Computed properties of RbAsS2 (Cc)

The starting structure is a guess, made by putting other elements into another crystal's structure, and relaxing or resizing it with learned potentials.

r2SCAN: meta-GGA DFT (our DFT code), gave the structure
HSE06: hybrid DFT (our DFT code), at the r2SCAN geometry
PBEsol: plane-wave DFT (our DFT code), relaxed for itself
SevenNet-0: machine-learned potential, relaxed for itself

Computing times, on virtual CPUs of a shared AMD EPYC server
Method | k-points | One run
r2SCAN (our DFT code) | 4×4×5 | 54 s on 1 CPU
PBEsol (our DFT code) | 4×4×5 | 33 s on 1 CPU
TPSS (VASP) | 4×4×5 | not given
SCAN+rVV10 (VASP) | 4×4×5 | not given
HSE06 (our DFT code) | 3×3×3 | 52 s on 1 CPU
M06-SX (VASP) | 3×3×3 | not given
HSE06+BSE (VASP) | 5×5×6 | not given
SevenNet-0 | n/a | under 1 s on 1 CPU
One run is the wall time to compute the 8-atom cell from scratch, at fixed geometry with those k-points, plus any analysis of its bands, orbitals and charges, which differs between methods. The time of a method with +BSE in its name includes its semilocal bands and screening, but not the run whose gap it borrows.

The formation energy's elemental references include the S8 molecule.

The crystal is monoclinic (Cc). Its primitive cell in extended XYZ format, in Å:
8
Lattice="6.9398 -3.0808 3.2994 6.9398 -3.0808 -3.2994 -1.1346 6.1394 0" pbc="T T T"
S 7.006 -0.275 1.456
S 7.574 -3.345 -1.456
S 10.062 -2.126 0.849
S 9.494 0.944 -0.849
As 9.128 -0.015 1.261
As 9.695 -3.085 -1.261
Rb 5.651 2.664 1.795
Rb 6.218 -0.406 -1.795

Rb has 7 S at 3.23 to 3.85 Å; As has 3 S at 2.15 to 2.35 Å.

At 0 K, r2SCAN finds no imaginary vibration at the zone centre.

Property | r2SCAN | HSE06 | PBEsol | SevenNet-0
Band gap (eV) | 2.21 | 2.81 | 1.92 | n/a
Formation energy (eV/atom) | −0.776 | n/a | −0.639 | −0.674
Volume per atom (Å³) | 32.26 | n/a | 31.38 | 34.93
Mean static permittivity | 7.2 | n/a | 7.9 | n/a
Bulk modulus (GPa) | n/a | n/a | 12 | 10
Harmonic-mean electron mass (m_e) | 1.514 | n/a | 1.434 | n/a
Long-wavelength refractive index | 1.98 | n/a | 2.09 | n/a
Shear modulus (GPa) | n/a | n/a | 4 | 4

In r2SCAN the gap is indirect; the valence edge is mainly S p; the conduction edge is mainly As p and S p. Excitons were added by the Bethe-Salpeter equation (HSE06+BSE, in VASP), on r2SCAN bands moved rigidly to the gap of HSE06. In tests, such excitons' binding energies lay 10 to 90% above those of published calculations. The ions are held still. In a polar crystal their screening weakens the real binding, at times severalfold if it is well under 1 eV. HSE06's gap is often 1 to 3 eV too narrow in a wide-gap crystal, and about 1 eV in a thin film, which puts the excitons too low by as much, and an index up to 15% too high. In HSE06+BSE, the lowest direct exciton's binding energy is 0.99 eV and the lowest bright exciton's energy is 1.87 eV. The binding energy counts from the smallest direct gap, and that exciton is bright.